Relaxed structures from a DFT study of Sn(NMe2)4 adsorbed on a free monolayer of MoS2

They can include metastable forms and reference structures, such as a clean host or a free molecule. Learned potentials proposed many of the starting structures, and made any amorphous part.

A slab (C8H24Mo16N4S32Sn), relaxed in r2SCAN+rVV10 with the first atom held:
85
Lattice="12.6927 0 0 -6.3464 10.9922 0 0 0 27" pbc="T T F"
S 1.587 0.916 5
S 4.762 0.915 5
S 7.933 0.912 4.998
S 11.111 0.914 4.999
S 0 3.663 5.002
S 3.176 3.663 5
S 6.348 3.664 5
S 9.522 3.663 5
S -1.586 6.41 5
S 1.587 6.41 4.996
S 4.763 6.41 5.001
S 7.935 6.411 5.002
S -3.169 9.158 4.999
S 0.002 9.158 5
S 3.175 9.159 4.999
S 6.349 9.156 5
Mo 0.002 1.831 6.557
Mo 3.175 1.831 6.555
Mo 6.349 1.832 6.554
Mo 9.521 1.827 6.551
Mo -1.585 4.58 6.557
Mo 1.588 4.579 6.554
Mo 4.762 4.579 6.557
Mo 7.934 4.579 6.555
Mo -3.169 7.326 6.556
Mo 0 7.326 6.555
Mo 3.175 7.326 6.552
Mo 6.349 7.326 6.558
Mo -4.757 10.074 6.552
Mo -1.583 10.075 6.556
Mo 1.587 10.073 6.555
Mo 4.763 10.075 6.554
S 1.59 0.912 8.112
S 4.764 0.917 8.108
S 7.935 0.913 8.11
S 11.107 0.914 8.111
S 0.003 3.665 8.114
S 3.174 3.663 8.111
S 6.349 3.662 8.112
S 9.518 3.656 8.104
S -1.583 6.415 8.116
S 1.586 6.411 8.103
S 4.758 6.411 8.113
S 7.937 6.41 8.115
S -3.168 9.158 8.105
S 0.001 9.155 8.115
S 3.176 9.159 8.108
S 6.351 9.159 8.112
H -1.707 4.703 10.467
H 1.914 5.118 10.632
H 2.468 7.496 10.554
H -2.359 10.454 10.574
H -4.199 8.874 10.694
H 9.272 4.968 10.832
H 1.272 8.694 11.051
H -0.75 9.99 11.136
C -2.461 4.617 11.253
N 0.669 6.684 11.258
C 1.692 7.716 11.299
N -2.218 8.485 11.27
C -1.818 9.88 11.338
H -3.935 7.277 11.404
H 10.111 3.548 11.478
H 0.462 4.603 11.509
C 1.242 5.364 11.467
C -3.649 8.329 11.475
Sn -1.062 7.105 12.239
H 2.196 7.797 12.276
H -2.032 10.355 12.31
N -2.046 5.338 12.435
H 1.839 5.291 12.391
H -4.003 8.719 12.445
H 8.689 5.569 13.275
C -2.99 5.215 13.529
H 9.613 4.163 13.829
N -0.57 7.886 14.047
H 1.15 6.699 14.22
H -2.311 9.047 14.198
H -2.643 5.779 14.398
C -1.549 8.598 14.838
C 0.43 7.22 14.854
H -1.072 9.412 15.403
H 0.988 7.951 15.456
H 0.001 6.482 15.552
H -2.063 7.955 15.572

A slab (C8H24Mo16N4S32Sn), relaxed in r2SCAN+rVV10 with the first atom held:
85
Lattice="12.6927 0 0 -6.3464 10.9922 0 0 0 27" pbc="T T F"
S 1.587 0.916 5
S 4.761 0.918 5
S 7.934 0.92 5.001
S 11.105 0.918 5.001
S -0.002 3.666 4.998
S 3.175 3.667 4.998
S 6.347 3.667 5.003
S 9.52 3.668 5.002
S -1.589 6.415 5
S 1.588 6.415 4.992
S 4.762 6.413 5
S 7.935 6.415 5.004
S -3.172 9.16 5.004
S 0.001 9.166 4.995
S 3.175 9.165 4.999
S 6.348 9.163 5.002
Mo 0.002 7.334 6.549
Mo 0 1.833 6.554
Mo 3.172 1.835 6.553
Mo 6.347 1.835 6.557
Mo 9.521 1.835 6.557
Mo -1.586 4.584 6.556
Mo 1.586 4.584 6.55
Mo 4.76 4.583 6.557
Mo 7.933 4.582 6.559
Mo -3.171 7.331 6.561
Mo 3.173 7.33 6.552
Mo 6.346 7.331 6.557
Mo -4.758 10.078 6.557
Mo -1.583 10.076 6.557
Mo 1.586 10.078 6.553
Mo 4.76 10.079 6.557
S 1.587 0.919 8.112
S 4.756 0.919 8.104
S 7.935 0.917 8.111
S 11.107 0.919 8.112
S 0.001 3.666 8.107
S 3.17 3.669 8.111
S 6.346 3.666 8.114
S 9.522 3.668 8.114
S -1.574 6.419 8.113
S 1.584 6.418 8.1
S 4.757 6.415 8.112
S 7.93 6.414 8.111
S -3.168 9.165 8.115
S 0.003 9.158 8.113
S 3.171 9.161 8.111
S 6.348 9.162 8.114
H 1.141 5.075 10.533
H -3.253 7.507 10.47
H 5.929 0.568 10.591
H -3.091 5.759 10.71
H 2.663 6.981 10.669
H 3.532 0.076 10.761
H 0.755 10.299 10.965
H -0.519 5.239 11.118
C -3.354 6.709 11.208
C 0.516 5.535 11.31
N 0.652 6.981 11.26
N -1.256 9.773 11.298
C -0.182 10.753 11.296
H 2.122 8.481 11.432
H 8.275 6.642 11.482
C 2.03 7.394 11.467
H -3.326 9.624 11.649
C -2.546 10.383 11.577
Sn -0.812 8.024 12.236
H 6.337 0.227 12.28
H 0.828 5.094 12.272
N -2.55 6.988 12.375
H 2.453 7.05 12.424
H -2.558 10.972 12.51
H -2.322 4.96 13.017
C -2.642 5.95 13.382
H 9.012 5.849 13.725
N -0.062 8.451 14.075
H 1.041 6.671 14.195
H -2.031 6.205 14.251
H -1.204 10.198 14.278
C 0.617 7.436 14.848
C -0.715 9.445 14.899
H 1.445 7.875 15.423
H 0.021 9.964 15.529
H -0.045 6.93 15.571
H -1.476 9.017 15.572

A slab (C8H24Mo16N4S32Sn), relaxed in r2SCAN+rVV10 with the first atom held:
85
Lattice="12.6927 0 0 -6.3464 10.9922 0 0 0 27" pbc="T T F"
S 1.587 0.916 5
S 4.755 0.915 5.002
S 7.93 0.913 4.997
S 11.106 0.914 4.994
S -0.001 3.666 5.001
S 3.172 3.664 5.004
S 6.343 3.664 5
S 9.52 3.665 4.998
S -1.589 6.413 5.004
S 1.584 6.411 5.003
S 4.76 6.412 5.005
S 7.93 6.413 5.002
S -3.178 9.161 5.004
S -0.003 9.157 5.002
S 3.17 9.156 4.999
S 6.348 9.16 5.003
Mo 9.518 1.83 6.549
Mo 0 1.831 6.552
Mo 3.168 1.831 6.559
Mo 6.345 1.831 6.554
Mo -1.589 4.58 6.558
Mo 1.585 4.58 6.558
Mo 4.759 4.58 6.559
Mo 7.931 4.577 6.554
Mo -3.176 7.329 6.558
Mo -0.002 7.327 6.56
Mo 3.171 7.327 6.558
Mo 6.345 7.33 6.56
Mo -4.762 10.081 6.562
Mo -1.589 10.074 6.556
Mo 1.584 10.075 6.555
Mo 4.757 10.075 6.552
S 1.579 0.919 8.118
S 4.76 0.912 8.107
S 7.934 0.915 8.11
S 11.105 0.913 8.1
S -0.001 3.662 8.113
S 3.171 3.664 8.114
S 6.346 3.661 8.112
S 9.518 3.659 8.11
S -1.59 6.412 8.115
S 1.585 6.411 8.115
S 4.759 6.413 8.116
S 7.932 6.405 8.109
S -3.174 9.163 8.115
S -0.002 9.16 8.114
S 3.171 9.159 8.11
S 6.339 9.167 8.116
H -4.524 8.27 10.441
H 3.915 1.748 10.607
H 11.181 2.108 10.568
H 3.868 10.839 10.623
H 6.594 7.497 10.685
H -1.622 10.446 10.761
H 2.224 2.104 10.951
N 2.776 0.086 11.204
C 7.547 7.759 11.179
N 12.122 0.385 11.306
C 3.081 1.509 11.278
H 4.823 9.501 11.275
C -0.885 1.798 11.416
H 0.02 2.408 11.393
H 8.045 6.813 11.436
C 4.579 10.558 11.412
H -2.641 9.215 11.524
C -2.395 10.279 11.524
Sn -5.277 10.592 12.24
H 3.375 1.847 12.287
H 11.247 2.05 12.33
N 7.372 8.578 12.355
H 4.055 10.671 12.376
H -1.947 10.526 12.5
H 5.546 7.681 12.995
C 6.551 7.943 13.365
H 7.024 7.011 13.702
H -0.339 1.617 14.148
N 1.136 0.128 14.212
H 6.438 8.598 14.231
H 1.274 2.24 14.55
H -3.626 9.789 14.566
C 0.588 1.386 14.674
H 3.153 0.5 14.836
C -4.003 10.749 14.927
H 0.351 1.318 15.745
H -4.221 10.639 15.998

The free adsorbate (C8H24N4Sn), relaxed in r2SCAN+rVV10:
37
C8H24N4Sn
Sn 0 -0.002 0
C 2.329 -1.659 -1.002
N 1.548 -0.46 -1.222
C 2.316 0.616 -1.811
H 3.222 -1.483 -0.379
H 2.681 -2.067 -1.959
H 1.724 -2.425 -0.514
H 1.684 1.491 -1.978
H 2.719 0.308 -2.785
H 3.171 0.929 -1.189
C -2.032 1.246 -1.827
N -1.158 1.503 -0.703
C -0.7 2.875 -0.644
H -2.369 0.207 -1.82
H -1.555 1.441 -2.801
H -2.925 1.883 -1.769
H -1.55 3.555 -0.493
H -0.01 3.011 0.191
H -0.188 3.199 -1.566
C 1.707 0.082 2.471
N 0.596 0.718 1.796
C -0.361 1.306 2.708
H 1.396 -0.736 3.141
H 2.412 -0.329 1.745
H 2.251 0.814 3.083
H -0.763 0.582 3.436
H -1.2 1.734 2.158
H 0.11 2.114 3.286
C -1.277 -2.534 -1.062
N -0.988 -1.764 0.129
C -1.983 -1.931 1.166
H -0.529 -2.341 -1.833
H -2.27 -2.313 -1.488
H -1.257 -3.609 -0.836
H -1.715 -1.351 2.052
H -2.045 -2.985 1.469
H -2.994 -1.622 0.851
